Relaxed structures from a DFT study of one Ga atom on free-standing monolayer h-BN with a divacancy

They can include metastable forms and reference structures, such as a clean host or a free molecule. Learned potentials proposed many of the starting structures, and made any amorphous part.

A slab (B35GaN35, net moment 1 μB), relaxed in r2SCAN+rVV10:
71
Lattice="14.9964 0 0 -7.4982 12.9873 0 0 0 14" pbc="T T F"
N 3.138 3.947 6.512
B 1.895 4.691 6.499
B 4.391 4.674 6.511
N 1.893 6.129 6.459
N 4.394 6.121 6.47
B 0.639 6.847 6.512
B 3.142 6.844 6.451
B 5.646 6.847 6.507
N 0.637 8.29 6.521
N 3.137 8.283 6.454
N 5.649 8.296 6.505
B 1.888 9.01 6.508
B 4.383 9.001 6.491
N 1.866 1.768 6.645
N 4.384 1.787 6.621
B 3.133 2.501 6.584
B 5.642 2.513 6.618
N 0.651 3.989 6.578
N 5.642 3.955 6.57
B -0.61 4.689 6.644
B 6.894 4.677 6.603
N -0.611 6.131 6.58
N 6.894 6.123 6.566
B -1.86 6.846 6.629
B 8.143 6.844 6.613
N -1.86 8.29 6.629
N 8.142 8.296 6.613
B -0.61 9.01 6.592
B 6.898 9.023 6.575
N 4.369 10.429 6.569
N -0.612 10.453 6.628
N 1.883 10.45 6.574
N 6.9 10.487 6.635
B 0.639 11.174 6.627
B 3.132 11.171 6.637
B 1.893 0.325 6.719
B 9.391 0.347 6.742
B 4.388 0.351 6.683
B 6.889 0.351 6.678
N 6.891 1.793 6.671
B 8.148 2.512 6.712
N 8.142 3.957 6.682
B 9.396 4.674 6.711
B 11.893 4.68 6.744
N -3.109 6.127 6.679
N 9.39 6.123 6.668
B 10.639 6.845 6.676
N -4.36 8.294 6.679
B -3.106 9.007 6.673
B 9.388 9.011 6.676
N -5.604 10.47 6.723
N -3.105 10.451 6.698
B -4.343 11.165 6.724
B -1.855 11.173 6.674
B 8.164 11.185 6.706
N -4.372 12.605 6.732
N -1.865 12.616 6.682
N 0.637 12.616 6.677
N 9.396 1.791 6.785
B 0.639 2.566 6.76
N -1.855 3.969 6.769
N 10.645 3.954 6.786
B 5.596 11.15 6.754
N 3.134 12.609 6.765
B 10.659 2.504 6.854
B 11.895 0.324 6.961
N 11.907 1.783 6.985
B 13.165 2.524 6.963
N -0.553 1.906 7.085
N 5.571 12.512 7.086
Ga 14.758 0.137 7.549

A slab (B35GaN35, net moment 1 μB), relaxed in r2SCAN+rVV10:
71
Lattice="14.9964 0 0 -7.4982 12.9873 0 0 0 14" pbc="T T F"
N -0.557 1.892 6.746
B 8.062 11.101 6.754
B 13.163 2.52 6.87
B 0.647 2.606 6.875
N -1.863 3.978 6.882
N 0.646 4.029 6.896
B -0.624 4.715 6.886
B 1.891 4.724 6.942
B 11.883 4.688 6.92
N -3.126 6.138 6.924
N 9.38 6.122 6.947
N -0.633 6.155 6.916
B -1.884 6.868 6.929
B 10.621 6.853 6.934
N -4.387 8.303 6.931
N 8.119 8.281 6.942
B 9.358 9.015 6.909
N -5.654 10.476 6.851
Ga 14.813 0.105 7
N 9.394 1.794 7.049
N 11.913 1.78 7
N 1.9 1.859 7.011
B 5.642 2.528 7.044
B 8.145 2.516 7.037
B 10.658 2.504 7.001
B 3.155 2.56 7.001
N 3.141 3.993 6.962
N 5.637 3.967 7.014
N 8.139 3.959 7.003
N 10.641 3.954 6.954
B 4.39 4.696 6.993
B 6.889 4.68 7.003
B 9.391 4.675 6.968
N 4.376 6.131 7.005
N 6.88 6.121 6.994
N 1.874 6.154 6.966
B 5.626 6.836 7.016
B 8.129 6.837 6.961
B 0.617 6.869 6.96
B 3.122 6.855 7.005
N -1.894 8.313 6.958
N 0.607 8.307 7.005
N 3.105 8.286 7.044
N 5.61 8.27 7.045
B -3.143 9.032 6.957
B -0.643 9.029 7.004
B 1.858 9.018 7.05
B 6.858 8.974 7.003
N 6.838 10.411 6.991
N -3.156 10.479 7.002
N -0.648 10.47 7.048
B -4.406 11.201 7.001
B -1.896 11.192 7.048
B 11.897 0.327 7.131
B 4.37 0.374 7.094
B 6.873 0.362 7.071
B 9.379 0.351 7.084
N 4.386 1.814 7.063
N 6.886 1.803 7.058
B 4.352 8.987 7.066
N 4.331 10.412 7.109
N 1.851 10.457 7.091
B 5.565 11.123 7.127
B 0.607 11.184 7.078
B 3.103 11.169 7.119
N -1.887 12.634 7.073
N 0.619 12.625 7.081
N 3.121 12.611 7.121
B 1.915 0.453 7.246
N -4.402 12.645 7.15
N 5.581 12.523 7.254
